Relaxed structures from a DFT study of Ag on Ru's site at the basal ⟨a⟩ edge dislocation in Ru (P63/mmc)

They can include metastable forms and reference structures, such as a clean host or a free molecule. Learned potentials proposed many of the starting structures, and made any amorphous part.

The defect in the dipole's cell (AgRu743), relaxed in PBEsol with the first 502 atoms held:
744
Lattice="41.8698 0 0 0.0729 25.5336 2.3305 0 0 9.3219" pbc="T T T"
Ru 9.901 5.577 0.554
Ru 4.471 1.298 0.74
Ru 15.733 1.311 0.733
Ru 7.262 1.406 0.698
Ru 10.095 1.443 0.69
Ru 12.938 1.419 0.696
Ru 4.173 5.471 0.749
Ru 16.022 5.474 0.738
Ru 7.103 5.578 0.681
Ru 13.245 5.621 0.669
Ru 21.319 1.009 0.784
Ru 40.768 1.008 0.784
Ru 1.676 1.15 0.764
Ru 18.534 1.159 0.763
Ru 29.698 4.915 0.788
Ru 32.416 4.92 0.789
Ru 26.981 4.971 0.786
Ru 35.134 4.976 0.785
Ru 24.264 5.072 0.781
Ru 37.849 5.077 0.781
Ru 21.541 5.201 0.775
Ru 40.57 5.202 0.775
Ru 1.43 5.335 0.768
Ru 18.815 5.339 0.767
Ru 8.628 3.496 1.405
Ru 11.547 3.532 1.365
Ru 0.19 3.17 1.537
Ru 20.036 3.173 1.536
Ru 2.963 3.311 1.514
Ru 17.249 3.324 1.504
Ru 5.788 3.47 1.456
Ru 14.428 3.473 1.461
Ru 31.063 7.032 1.546
Ru 25.691 7.139 1.548
Ru 28.376 7.061 1.546
Ru 33.751 7.065 1.547
Ru 36.436 7.144 1.549
Ru 23.187 11.537 1.545
Ru 38.963 11.541 1.546
Ru 22.799 3.031 1.552
Ru 39.3 3.033 1.553
Ru 23.013 7.254 1.551
Ru 39.115 7.257 1.551
Ru 20.35 7.39 1.56
Ru 41.782 7.389 1.557
Ru 2.553 7.53 1.575
Ru 17.712 7.539 1.58
Ru 5.15 7.698 1.622
Ru 15.136 7.723 1.636
Ru 20.576 11.691 1.563
Ru 41.578 11.687 1.561
Ru 2.316 11.837 1.58
Ru 17.971 11.848 1.583
Ru 4.92 11.984 1.602
Ru 15.368 11.998 1.605
Ru 7.533 12.089 1.621
Ru 10.146 12.115 1.636
Ru 12.755 12.094 1.623
Ru 20.738 16.004 1.55
Ru 41.43 16 1.55
Ru 2.19 16.139 1.56
Ru 18.112 16.15 1.561
Ru 4.835 16.262 1.568
Ru 7.493 16.35 1.574
Ru 15.468 16.273 1.569
Ru 10.153 16.38 1.577
Ru 12.812 16.356 1.575
Ru 7.663 7.888 1.708
Ru 12.62 7.874 1.74
Ru 10.159 7.818 1.769
Ru 11.422 5.6 2.842
Ru 8.68 5.588 2.918
Ru 8.665 1.425 3.028
Ru 11.523 1.447 3.008
Ru 14.332 1.374 3.049
Ru 5.598 5.536 3.048
Ru 0.287 1.079 3.105
Ru 19.927 1.083 3.104
Ru 3.072 1.224 3.084
Ru 17.135 1.235 3.081
Ru 5.876 1.366 3.051
Ru 28.34 4.937 3.118
Ru 33.775 4.941 3.117
Ru 25.622 5.018 3.114
Ru 36.492 5.023 3.114
Ru 22.904 5.135 3.109
Ru 39.209 5.138 3.109
Ru 0.062 5.268 3.103
Ru 20.179 5.269 3.102
Ru 2.804 5.402 3.094
Ru 17.424 5.408 3.087
Ru 14.637 5.551 3.055
Ru 28.409 9.181 3.082
Ru 31.069 9.156 3.08
Ru 33.728 9.185 3.083
Ru 25.753 9.265 3.088
Ru 36.386 9.271 3.089
Ru 23.11 9.389 3.096
Ru 39.031 9.393 3.096
Ru 20.483 9.535 3.108
Ru 41.662 9.532 3.106
Ru 2.405 9.682 3.123
Ru 17.877 9.694 3.126
Ru 20.646 13.848 3.094
Ru 41.514 13.845 3.095
Ru 2.259 13.991 3.11
Ru 18.035 14.002 3.112
Ru 4.883 14.128 3.126
Ru 15.413 14.139 3.127
Ru 7.516 14.218 3.138
Ru 12.781 14.225 3.141
Ru 10.149 14.255 3.145
Ru 2.106 18.274 3.105
Ru 18.208 18.285 3.106
Ru 4.784 18.389 3.108
Ru 15.529 18.399 3.109
Ru 7.47 18.469 3.11
Ru 10.157 18.503 3.111
Ru 12.845 18.476 3.11
Ru 1.918 22.499 3.104
Ru 18.419 22.509 3.104
Ru 4.67 22.621 3.091
Ru 15.664 22.633 3.09
Ru 7.418 22.709 3.08
Ru 10.166 22.745 3.076
Ru 12.916 22.717 3.08
Ru 4.992 9.849 3.151
Ru 15.295 9.866 3.158
Ru 7.577 9.971 3.202
Ru 10.145 9.992 3.228
Ru 12.716 9.982 3.209
Ru 10.095 3.496 3.707
Ru 12.965 3.523 3.729
Ru 4.374 3.387 3.818
Ru 15.847 3.402 3.819
Ru 7.219 3.535 3.766
Ru 6.004 24.78 3.836
Ru 14.339 24.794 3.835
Ru 8.776 24.852 3.818
Ru 11.563 24.857 3.816
Ru 24.178 2.965 3.89
Ru 37.924 2.969 3.89
Ru 21.42 3.101 3.875
Ru 40.679 3.101 3.876
Ru 1.574 3.241 3.858
Ru 18.645 3.248 3.851
Ru 29.719 7.038 3.877
Ru 32.407 7.041 3.877
Ru 27.032 7.095 3.877
Ru 35.094 7.098 3.878
Ru 24.351 7.192 3.88
Ru 37.776 7.198 3.88
Ru 21.679 7.32 3.885
Ru 40.451 7.322 3.884
Ru 1.236 7.458 3.894
Ru 19.028 7.463 3.896
Ru 3.858 7.61 3.922
Ru 16.419 7.627 3.931
Ru 24.496 11.463 3.868
Ru 21.881 11.614 3.884
Ru 40.271 11.614 3.884
Ru 1.012 11.762 3.901
Ru 19.273 11.769 3.903
Ru 3.618 11.914 3.922
Ru 16.671 11.926 3.925
Ru 6.225 12.043 3.942
Ru 14.065 12.057 3.946
Ru 0.873 16.07 3.886
Ru 19.427 16.079 3.886
Ru 3.511 16.205 3.895
Ru 16.792 16.215 3.895
Ru 6.163 16.311 3.901
Ru 14.141 16.321 3.902
Ru 8.823 16.374 3.906
Ru 11.482 16.376 3.906
Ru 0.649 20.329 3.881
Ru 19.677 20.339 3.882
Ru 3.369 20.455 3.876
Ru 16.955 20.466 3.876
Ru 6.086 20.557 3.871
Ru 8.803 20.618 3.868
Ru 11.521 20.618 3.868
Ru 14.239 20.567 3.871
Ru 0.451 24.524 3.873
Ru 19.899 24.53 3.872
Ru 3.228 24.663 3.855
Ru 17.116 24.674 3.852
Ru 6.408 7.809 3.983
Ru 13.884 7.835 4.021
Ru 8.841 12.116 3.961
Ru 11.449 12.112 3.962
Ru 8.9 7.882 4.086
Ru 11.399 7.853 4.086
Ru 10.269 5.571 5.209
Ru 13.051 5.58 5.301
Ru 21.319 1.009 5.445
Ru 40.768 1.008 5.445
Ru 1.677 1.151 5.426
Ru 18.533 1.158 5.423
Ru 4.471 1.296 5.399
Ru 15.732 1.314 5.398
Ru 7.263 1.408 5.362
Ru 10.099 1.441 5.35
Ru 12.938 1.415 5.354
Ru 29.699 4.918 5.45
Ru 32.417 4.917 5.449
Ru 26.981 4.971 5.446
Ru 35.133 4.976 5.447
Ru 24.264 5.072 5.442
Ru 37.85 5.078 5.442
Ru 21.542 5.2 5.436
Ru 40.57 5.203 5.437
Ru 1.424 5.335 5.429
Ru 18.805 5.34 5.428
Ru 4.2 5.466 5.408
Ru 16.055 5.485 5.403
Ru 6.974 5.611 5.356
Ru 27.08 9.217 5.416
Ru 29.738 9.161 5.411
Ru 32.398 9.161 5.412
Ru 35.058 9.222 5.416
Ru 24.429 9.324 5.422
Ru 37.711 9.328 5.423
Ru 21.794 9.461 5.431
Ru 40.349 9.462 5.431
Ru 1.101 9.605 5.444
Ru 19.177 9.613 5.447
Ru 21.949 13.77 5.415
Ru 40.21 13.77 5.416
Ru 0.951 13.918 5.433
Ru 19.341 13.926 5.434
Ru 3.57 14.062 5.449
Ru 0.77 18.21 5.434
Ru 19.542 18.219 5.433
Ru 3.444 18.335 5.437
Ru 16.87 18.346 5.438
Ru 6.126 18.435 5.439
Ru 14.188 18.442 5.44
Ru 8.813 18.493 5.441
Ru 11.502 18.498 5.441
Ru 0.54 22.431 5.442
Ru 19.799 22.439 5.442
Ru 3.295 22.563 5.428
Ru 17.041 22.574 5.428
Ru 6.044 22.671 5.416
Ru 8.793 22.734 5.408
Ru 11.54 22.739 5.406
Ru 14.29 22.681 5.415
Ru 3.703 9.761 5.466
Ru 16.585 9.782 5.469
Ru 6.28 9.925 5.505
Ru 14.003 9.938 5.516
Ru 16.725 14.076 5.45
Ru 6.198 14.183 5.463
Ru 8.833 14.246 5.474
Ru 14.098 14.19 5.466
Ru 11.465 14.251 5.474
Ru 8.864 9.995 5.552
Ru 11.425 9.997 5.553
Ru 8.654 3.524 6.037
Ru 5.778 3.46 6.131
Ru 11.563 3.492 6.06
Ru 14.411 3.491 6.104
Ru 10.173 24.868 6.145
Ru 22.8 3.03 6.213
Ru 39.301 3.033 6.214
Ru 0.189 3.17 6.199
Ru 20.034 3.174 6.195
Ru 2.968 3.313 6.171
Ru 17.253 3.323 6.17
Ru 31.063 7.032 6.207
Ru 25.691 7.139 6.209
Ru 28.375 7.061 6.207
Ru 33.75 7.065 6.208
Ru 36.436 7.144 6.209
Ru 23.013 7.254 6.212
Ru 39.115 7.258 6.212
Ru 20.35 7.39 6.219
Ru 41.782 7.389 6.219
Ru 2.556 7.528 6.234
Ru 17.717 7.541 6.242
Ru 23.187 11.538 6.206
Ru 38.963 11.541 6.207
Ru 20.576 11.691 6.224
Ru 41.578 11.687 6.222
Ru 2.316 11.837 6.241
Ru 17.971 11.849 6.244
Ru 20.739 16.005 6.21
Ru 41.43 15.999 6.211
Ru 2.19 16.139 6.221
Ru 18.112 16.15 6.222
Ru 4.835 16.262 6.229
Ru 7.493 16.349 6.235
Ru 15.468 16.273 6.23
Ru 10.152 16.38 6.238
Ru 12.812 16.356 6.235
Ru 2.01 20.394 6.209
Ru 18.316 20.404 6.209
Ru 4.727 20.509 6.204
Ru 15.597 20.52 6.204
Ru 7.445 20.594 6.2
Ru 10.162 20.626 6.198
Ru 12.879 20.6 6.2
Ru 21.291 24.456 6.213
Ru 40.931 24.453 6.213
Ru 1.84 24.595 6.194
Ru 18.507 24.604 6.193
Ru 4.617 24.726 6.174
Ru 15.727 24.736 6.174
Ru 7.388 24.823 6.159
Ru 12.949 24.831 6.153
Ru 5.148 7.696 6.282
Ru 15.139 7.734 6.302
Ru 4.92 11.984 6.263
Ru 15.369 11.998 6.266
Ru 7.533 12.088 6.28
Ru 10.145 12.115 6.297
Ru 12.755 12.094 6.286
Ru 10.139 7.82 6.431
Ru 7.669 7.877 6.381
Ru 12.633 7.89 6.387
Ru 8.727 5.606 7.514
Ru 11.46 5.591 7.553
Ru 3.073 1.223 7.745
Ru 17.135 1.237 7.741
Ru 5.872 1.363 7.715
Ru 8.673 1.441 7.674
Ru 11.529 1.432 7.689
Ru 14.325 1.382 7.705
Ru 5.578 5.539 7.727
Ru 14.614 5.551 7.693
Ru 28.409 9.181 7.743
Ru 31.068 9.156 7.74
Ru 33.728 9.184 7.744
Ru 25.753 9.266 7.749
Ru 7.418 22.709 7.742
Ru 10.167 22.744 7.737
Ru 12.915 22.716 7.74
Ru 0.286 1.079 7.766
Ru 19.926 1.083 7.765
Ru 28.34 4.937 7.779
Ru 33.775 4.941 7.779
Ru 25.622 5.018 7.775
Ru 36.492 5.023 7.775
Ru 22.904 5.135 7.77
Ru 39.209 5.138 7.77
Ru 0.06 5.268 7.764
Ru 20.178 5.269 7.763
Ru 2.807 5.401 7.752
Ru 17.427 5.41 7.752
Ru 36.386 9.271 7.75
Ru 23.109 9.389 7.757
Ru 39.031 9.393 7.757
Ru 20.483 9.535 7.768
Ru 41.662 9.532 7.768
Ru 2.405 9.682 7.783
Ru 17.878 9.694 7.788
Ru 4.992 9.846 7.812
Ru 15.296 9.871 7.82
Ru 20.646 13.849 7.755
Ru 41.515 13.844 7.756
Ru 2.259 13.991 7.771
Ru 18.035 14.002 7.772
Ru 4.883 14.127 7.786
Ru 15.413 14.14 7.789
Ru 7.516 14.219 7.8
Ru 12.781 14.225 7.801
Ru 10.149 14.255 7.806
Ru 2.105 18.275 7.767
Ru 18.207 18.285 7.767
Ru 4.785 18.389 7.769
Ru 15.53 18.399 7.77
Ru 7.469 18.47 7.771
Ru 10.158 18.503 7.772
Ru 12.845 18.476 7.771
Ru 1.919 22.499 7.765
Ru 18.419 22.508 7.765
Ru 4.671 22.622 7.751
Ru 15.664 22.633 7.752
Ru 7.572 9.978 7.861
Ru 10.147 9.992 7.889
Ru 12.711 9.979 7.872
Ru 7.233 3.523 8.403
Ru 10.09 3.501 8.373
Ru 12.978 3.547 8.415
Ru 21.419 3.101 8.536
Ru 40.678 3.101 8.538
Ru 1.576 3.241 8.517
Ru 18.647 3.249 8.515
Ru 4.365 3.387 8.488
Ru 15.836 3.402 8.469
Ru 29.719 7.039 8.538
Ru 32.407 7.04 8.538
Ru 27.032 7.094 8.539
Ru 35.094 7.1 8.539
Ru 24.351 7.193 8.541
Ru 37.776 7.197 8.541
Ru 21.679 7.32 8.545
Ru 40.451 7.322 8.545
Ru 24.496 11.464 8.529
Ru 21.881 11.613 8.545
Ru 40.271 11.614 8.545
Ru 0.873 16.071 8.547
Ru 19.428 16.078 8.547
Ru 0.649 20.33 8.542
Ru 19.678 20.338 8.543
Ru 3.37 20.455 8.537
Ru 16.956 20.466 8.537
Ru 6.086 20.557 8.532
Ru 8.803 20.615 8.529
Ru 11.521 20.622 8.529
Ru 14.238 20.566 8.532
Ru 0.45 24.524 8.534
Ru 19.899 24.531 8.533
Ru 3.229 24.663 8.515
Ru 17.116 24.675 8.513
Ru 6.003 24.781 8.498
Ru 8.778 24.85 8.479
Ru 14.338 24.793 8.495
Ru 11.565 24.858 8.479
Ru 24.178 2.964 8.551
Ru 37.923 2.969 8.551
Ru 1.237 7.458 8.554
Ru 19.03 7.463 8.559
Ru 3.858 7.607 8.583
Ru 16.42 7.631 8.595
Ru 1.012 11.762 8.562
Ru 19.273 11.769 8.564
Ru 3.618 11.912 8.583
Ru 16.671 11.928 8.587
Ru 6.224 12.047 8.604
Ru 8.841 12.112 8.62
Ru 11.449 12.118 8.625
Ru 14.064 12.053 8.607
Ru 3.511 16.204 8.556
Ru 16.792 16.216 8.557
Ru 6.163 16.312 8.562
Ru 14.141 16.32 8.564
Ru 8.823 16.373 8.567
Ru 11.483 16.377 8.567
Ru 6.411 7.811 8.66
Ru 13.888 7.837 8.66
Ru 8.905 7.877 8.739
Ru 11.405 7.865 8.753
Ru 27.08 9.218 10.076
Ru 29.738 9.159 10.072
Ru 32.398 9.162 10.073
Ru 35.058 9.221 10.077
Ru 24.429 9.323 10.083
Ru 37.71 9.328 10.084
Ru 21.794 9.461 10.093
Ru 40.349 9.461 10.092
Ru 1.102 9.605 10.105
Ru 19.177 9.613 10.107
Ru 3.701 9.763 10.126
Ru 16.581 9.779 10.133
Ru 21.949 13.771 10.076
Ru 40.21 13.77 10.077
Ru 0.951 13.918 10.094
Ru 19.341 13.926 10.095
Ru 3.57 14.063 10.11
Ru 16.725 14.075 10.112
Ru 6.198 14.181 10.124
Ru 8.833 14.248 10.134
Ru 11.465 14.249 10.136
Ru 14.098 14.192 10.126
Ru 0.77 18.21 10.094
Ru 19.542 18.219 10.095
Ru 3.444 18.335 10.098
Ru 16.87 18.346 10.099
Ru 6.126 18.434 10.101
Ru 14.188 18.444 10.101
Ru 8.813 18.495 10.102
Ru 11.502 18.497 10.102
Ru 0.54 22.431 10.102
Ru 19.8 22.439 10.104
Ru 3.295 22.563 10.089
Ru 17.041 22.575 10.089
Ru 6.044 22.671 10.077
Ru 8.793 22.735 10.068
Ru 11.541 22.739 10.069
Ru 14.289 22.68 10.076
Ru 6.283 9.923 10.167
Ru 14.004 9.938 10.177
Ru 8.863 10.001 10.21
Ru 11.424 9.991 10.218
Ru 4.617 24.724 10.837
Ru 15.725 24.739 10.833
Ru 7.392 24.823 10.816
Ru 12.953 24.833 10.817
Ru 10.167 24.869 10.807
Ru 2.01 20.394 10.87
Ru 18.316 20.404 10.87
Ru 4.728 20.509 10.865
Ru 15.597 20.52 10.865
Ru 7.445 20.593 10.861
Ru 10.162 20.626 10.859
Ru 12.88 20.6 10.861
Ru 21.292 24.456 10.874
Ru 40.932 24.453 10.874
Ru 1.84 24.595 10.855
Ru 18.506 24.604 10.854
Ru 29.662 0.649 0.813
Ru 26.879 0.746 0.808
Ru 32.431 0.655 0.814
Ru 35.217 0.757 0.807
Ru 24.096 0.873 0.797
Ru 37.995 0.877 0.797
Ru 28.436 11.301 1.526
Ru 31.072 11.272 1.521
Ru 33.71 11.304 1.527
Ru 25.806 11.4 1.535
Ru 36.341 11.408 1.537
Ru 31.076 15.493 1.467
Ru 33.656 15.549 1.499
Ru 28.505 15.553 1.491
Ru 25.932 15.689 1.524
Ru 36.227 15.703 1.527
Ru 23.346 15.85 1.54
Ru 38.817 15.853 1.543
Ru 28.309 2.813 1.569
Ru 31.05 2.767 1.571
Ru 33.794 2.82 1.567
Ru 25.556 2.907 1.561
Ru 36.547 2.914 1.562
Ru 31.071 17.536 2.942
Ru 31.078 13.388 3.049
Ru 28.619 17.658 3.006
Ru 33.535 17.68 3.001
Ru 31.042 0.638 3.143
Ru 28.275 0.683 3.144
Ru 33.825 0.696 3.142
Ru 25.488 0.806 3.132
Ru 36.605 0.813 3.132
Ru 22.706 0.942 3.12
Ru 39.384 0.943 3.12
Ru 31.057 4.905 3.115
Ru 28.46 13.434 3.052
Ru 33.695 13.439 3.056
Ru 25.853 13.544 3.064
Ru 36.302 13.553 3.067
Ru 23.252 13.694 3.079
Ru 38.905 13.697 3.082
Ru 26.092 17.833 3.052
Ru 36.073 17.851 3.061
Ru 23.505 18.005 3.087
Ru 38.669 18.008 3.092
Ru 20.869 18.147 3.1
Ru 41.312 18.14 3.1
Ru 23.934 22.227 3.133
Ru 38.28 22.229 3.133
Ru 21.173 22.369 3.116
Ru 41.039 22.364 3.115
Ru 29.567 21.979 3.187
Ru 32.677 21.993 3.198
Ru 26.75 22.094 3.162
Ru 35.478 22.102 3.157
Ru 29.787 15.498 3.812
Ru 32.371 15.506 3.813
Ru 27.217 15.605 3.837
Ru 34.942 15.618 3.845
Ru 29.681 2.784 3.902
Ru 32.421 2.789 3.9
Ru 26.935 2.852 3.895
Ru 35.169 2.86 3.894
Ru 27.12 11.344 3.86
Ru 29.754 11.279 3.853
Ru 32.392 11.281 3.855
Ru 35.027 11.349 3.863
Ru 37.653 11.475 3.873
Ru 24.642 15.77 3.863
Ru 37.518 15.779 3.865
Ru 22.045 15.928 3.877
Ru 40.121 15.927 3.878
Ru 27.882 19.93 3.946
Ru 34.361 19.925 3.947
Ru 25.142 20.074 3.9
Ru 37.059 20.078 3.898
Ru 22.387 20.201 3.889
Ru 39.814 20.198 3.889
Ru 31.115 24.009 3.931
Ru 28.279 24.111 3.92
Ru 33.964 24.126 3.917
Ru 25.465 24.245 3.901
Ru 36.764 24.253 3.901
Ru 22.674 24.388 3.888
Ru 39.551 24.388 3.887
Ag 31.121 19.886 4.02
Ru 29.86 17.599 5.302
Ru 32.306 17.607 5.297
Ru 29.769 13.402 5.383
Ru 32.386 13.405 5.383
Ru 27.155 13.481 5.388
Ru 34.999 13.492 5.392
Ru 24.553 13.619 5.402
Ru 37.603 13.624 5.405
Ru 27.358 17.742 5.351
Ru 34.805 17.762 5.379
Ru 24.81 17.928 5.405
Ru 37.362 17.934 5.411
Ru 22.192 18.077 5.425
Ru 39.987 18.075 5.427
Ru 29.666 0.649 5.478
Ru 26.883 0.74 5.469
Ru 32.431 0.655 5.476
Ru 35.216 0.754 5.467
Ru 24.098 0.873 5.457
Ru 37.995 0.877 5.457
Ru 28.178 22.007 5.515
Ru 34.056 22.023 5.5
Ru 25.329 22.159 5.475
Ru 36.888 22.164 5.476
Ru 22.555 22.298 5.454
Ru 39.659 22.296 5.452
Ru 31.116 21.98 5.594
Ru 28.506 15.545 6.148
Ru 31.082 15.498 6.141
Ru 28.309 2.811 6.228
Ru 31.051 2.775 6.233
Ru 33.794 2.818 6.229
Ru 25.558 2.906 6.221
Ru 36.547 2.914 6.221
Ru 28.436 11.304 6.186
Ru 31.073 11.268 6.184
Ru 33.71 11.309 6.188
Ru 25.806 11.401 6.196
Ru 36.341 11.407 6.198
Ru 33.651 15.559 6.156
Ru 25.932 15.686 6.185
Ru 36.228 15.698 6.188
Ru 23.346 15.85 6.201
Ru 38.817 15.854 6.203
Ru 26.515 20.008 6.249
Ru 23.75 20.134 6.224
Ru 38.45 20.134 6.223
Ru 21.031 20.269 6.216
Ru 41.167 20.263 6.216
Ru 26.873 24.167 6.238
Ru 35.363 24.178 6.239
Ru 24.067 24.317 6.225
Ru 38.16 24.32 6.224
Ru 32.943 19.868 6.34
Ru 35.685 20.015 6.25
Ru 29.698 24.045 6.278
Ru 32.536 24.077 6.255
Ru 29.269 19.839 6.36
Ru 31.042 17.662 7.605
Ru 28.46 13.434 7.715
Ru 31.076 13.397 7.709
Ru 33.692 13.438 7.718
Ru 25.852 13.544 7.725
Ru 36.301 13.554 7.728
Ru 23.252 13.695 7.74
Ru 38.905 13.698 7.742
Ru 28.599 17.633 7.66
Ru 33.551 17.644 7.675
Ru 26.089 17.837 7.715
Ru 36.066 17.853 7.724
Ru 23.504 18.005 7.748
Ru 38.672 18.005 7.75
Ru 31.046 0.636 7.808
Ru 28.272 0.686 7.798
Ru 33.821 0.701 7.804
Ru 25.487 0.807 7.793
Ru 36.607 0.817 7.791
Ru 22.706 0.942 7.781
Ru 39.383 0.943 7.781
Ru 31.057 4.903 7.778
Ru 20.869 18.147 7.761
Ru 41.312 18.141 7.762
Ru 32.622 21.982 7.845
Ru 26.737 22.088 7.82
Ru 35.48 22.092 7.825
Ru 23.942 22.226 7.794
Ru 38.276 22.23 7.791
Ru 21.171 22.369 7.777
Ru 41.038 22.364 7.777
Ru 29.678 21.894 7.886
Ru 27.12 11.346 8.521
Ru 29.755 11.28 8.514
Ru 32.39 11.281 8.515
Ru 35.026 11.353 8.523
Ru 37.652 11.473 8.534
Ru 29.794 15.515 8.469
Ru 32.359 15.52 8.473
Ru 27.213 15.6 8.505
Ru 34.939 15.618 8.508
Ru 24.641 15.77 8.523
Ru 37.52 15.778 8.527
Ru 22.045 15.928 8.538
Ru 40.12 15.927 8.539
Ru 22.388 20.202 8.55
Ru 39.804 20.199 8.549
Ru 22.677 24.388 8.548
Ru 39.548 24.388 8.548
Ru 29.68 2.784 8.562
Ru 32.422 2.789 8.563
Ru 26.935 2.854 8.555
Ru 35.17 2.861 8.555
Ru 27.907 19.938 8.607
Ru 34.198 19.977 8.609
Ru 25.137 20.071 8.563
Ru 37.089 20.069 8.562
Ru 31.12 24.025 8.611
Ru 28.297 24.09 8.575
Ru 33.956 24.121 8.576
Ru 25.464 24.246 8.562
Ru 36.766 24.253 8.561
Ru 31.458 19.875 8.724
Ru 29.87 17.631 9.945
Ru 29.766 13.404 10.039
Ru 32.387 13.41 10.042
Ru 32.289 17.621 9.978
Ru 27.359 17.745 10.015
Ru 34.8 17.758 10.016
Ru 27.155 13.481 10.053
Ru 35 13.486 10.053
Ru 24.553 13.619 10.063
Ru 37.603 13.627 10.066
Ru 24.811 17.929 10.066
Ru 37.362 17.938 10.073
Ru 22.192 18.076 10.086
Ru 39.986 18.073 10.089
Ru 25.334 22.16 10.138
Ru 36.887 22.162 10.133
Ru 22.553 22.298 10.114
Ru 39.66 22.298 10.114
Ru 28.146 22.017 10.164
Ru 34.077 22.053 10.172
Ru 31.116 21.894 10.26
Ru 26.511 20.004 10.916
Ru 35.691 20.009 10.9
Ru 23.75 20.135 10.884
Ru 38.45 20.136 10.886
Ru 21.031 20.269 10.877
Ru 41.167 20.262 10.876
Ru 29.691 24.057 10.915
Ru 32.535 24.059 10.918
Ru 26.868 24.177 10.9
Ru 35.37 24.193 10.901
Ru 24.066 24.317 10.886
Ru 38.159 24.32 10.885
Ru 29.27 19.866 10.955
Ru 32.936 19.892 10.95
